Relaxed crystal structures

HoSe3 (Cmcm), relaxed in vdW-DF-cx:
{"group": "Cmcm", "cell": {"a": 3.869, "b": 23.892, "c": 3.885}, "sites": [["Ho", "4c", 0, 0.17, 0.25], ["Se", "4c", 0, 0.2943, 0.25], ["Se", "4c", 0, 0.5724, 0.25], ["Se", "4c", 0, 0.9277, 0.25]]}

HfSe3 (P21/m), relaxed in vdW-DF-cx:
{"group": "P2_1/m", "cell": {"a": 5.338, "b": 3.686, "c": 9.355, "beta": 97.33}, "sites": [["Hf", "2e", 0.2856, 0.25, 0.6603], ["Se", "2e", 0.7627, 0.25, 0.5549], ["Se", "2e", 0.4462, 0.25, 0.1714], ["Se", "2e", 0.8984, 0.25, 0.1651]]}

TiSe3 (P21/m), relaxed in vdW-DF-cx:
{"group": "P2_1/m", "cell": {"a": 5.221, "b": 3.479, "c": 9.133, "beta": 96.71}, "sites": [["Ti", "2e", 0.2836, 0.25, 0.6639], ["Se", "2e", 0.7613, 0.25, 0.5517], ["Se", "2e", 0.4484, 0.25, 0.1726], ["Se", "2e", 0.9126, 0.25, 0.1682]]}

NbSe3 (P21/m), relaxed in vdW-DF-cx:
{"group": "P2_1/m", "cell": {"a": 5.282, "b": 3.446, "c": 9.269, "beta": 98.33}, "sites": [["Nb", "2e", 0.2926, 0.25, 0.6676], ["Se", "2e", 0.763, 0.25, 0.5514], ["Se", "2e", 0.4212, 0.25, 0.1655], ["Se", "2e", 0.9081, 0.25, 0.1644]]}

ThSe3 (P21/m), relaxed in vdW-DF-cx:
{"group": "P2_1/m", "cell": {"a": 5.726, "b": 4.205, "c": 9.501, "beta": 97.21}, "sites": [["Th", "2e", 0.283, 0.25, 0.6585], ["Se", "2e", 0.7646, 0.25, 0.5647], ["Se", "2e", 0.4608, 0.25, 0.167], ["Se", "2e", 0.8771, 0.25, 0.1539]]}

TiSe3 (P21/m), relaxed in vdW-DF-cx:
{"group": "P2_1/m", "cell": {"a": 6.05, "b": 3.494, "c": 9.232, "beta": 97.4}, "sites": [["Ti", "2e", 0.2436, 0.25, 0.0024], ["Se", "2e", 0.6164, 0.25, 0.1669], ["Se", "2e", 0.8838, 0.25, 0.8274], ["Se", "2e", 0.4082, 0.25, 0.5615]]}

TiSe3 (P21/m), relaxed in vdW-DF-cx:
{"group": "P2_1/m", "cell": {"a": 8.032, "b": 3.508, "c": 6.388, "beta": 90.57}, "sites": [["Ti", "2e", 0.8226, 0.25, 0.0125], ["Se", "2e", 0.947, 0.75, 0.259], ["Se", "2e", 0.694, 0.75, 0.767], ["Se", "2e", 0.603, 0.25, 0.2819]]}
